Relaxed point defects in BiAs2S4 (P1)

Each is one defect in a periodic cell, named by the atoms that it adds and removes. Nearby atoms may have rearranged, and its site needn't be the most stable one. Unless it was free, the lattice is the bulk crystal's, which may come from another functional.

One Bi vacancy (As20Bi9S40, net moment 1 μB), relaxed in r2SCAN+rVV10:
69
Lattice="9.8983 2.0144 -6.7765 18.8443 6.7839 0.4688 -3.4894 -11.1831 14.0271" pbc="T T T"
As 12.546 3.394 -4.079
S 14.752 4.109 -3.986
S 26.945 7.063 -3.9
As 10.185 -0.014 -3.408
As 21.91 6.531 -3.316
As 18.508 5.618 -3.052
As 25.614 5.618 -2.823
S 10.067 2.143 -2.485
S 17.139 2.301 -2.289
S 13.52 1.643 -1.552
S 5.519 0.988 -1.39
S 7.756 -1.545 -1.325
Bi 15.143 3.668 -1.268
Bi 22.131 3.532 -1.246
S 19.533 5.208 -1.102
As 11.302 1.92 -0.615
As 18.363 1.897 -0.386
S 11.314 -0.278 -0.236
Bi 13.955 -0.102 0.553
Bi 7.016 0.033 0.686
S 8.727 2.021 0.78
S 15.905 1.935 0.979
S 22.837 1.844 1.154
S 1.532 -1.716 1.606
S 8.766 -1.822 1.745
S 15.941 -1.771 1.941
S 12.57 -2.225 2.187
S 7.208 -4.932 2.426
S 5.313 -2.047 2.368
As 11.098 -3.852 2.818
As 9.563 1.459 2.822
S 11.813 2.128 2.849
As 16.726 1.414 3.008
S 18.883 1.837 3.015
As 23.91 1.2 3.104
As 7.339 -2.683 3.203
As 14.496 -2.698 3.355
As 4.021 -3.498 3.568
S 14.199 0.126 4.552
S 9.557 -5.972 4.841
S 21.332 0.168 4.847
S 10.62 -0.448 5.317
S 5.946 -7.13 5.528
S 5.068 -3.715 5.545
S 12.089 -3.088 5.458
S 17.545 -0.513 5.513
S 12.887 -4.984 5.677
Bi 19.227 1.47 5.84
As 3.6 -6.961 6.378
As 10.984 -6.31 6.537
Bi 7.51 -5.267 6.511
As 15.337 -0.211 6.528
S 8.437 -2.328 6.598
S 15.336 -2.429 6.809
S 22.439 -2.407 7.069
Bi 6.206 -9.074 7.463
S 1.106 -6.927 7.541
Bi 17.881 -2.194 7.679
Bi 11.079 -2.146 7.701
S 8.611 -7.477 7.752
S 12.674 -4.011 8.882
S 19.734 -3.875 9.185
S 4.719 -6.944 9.433
S 9.328 -4.223 9.561
S 16.389 -4.12 9.873
As 2.796 -7.761 10.211
As 11.341 -4.612 10.516
As 7.988 -5.633 10.762
S 9.019 -5.92 12.721
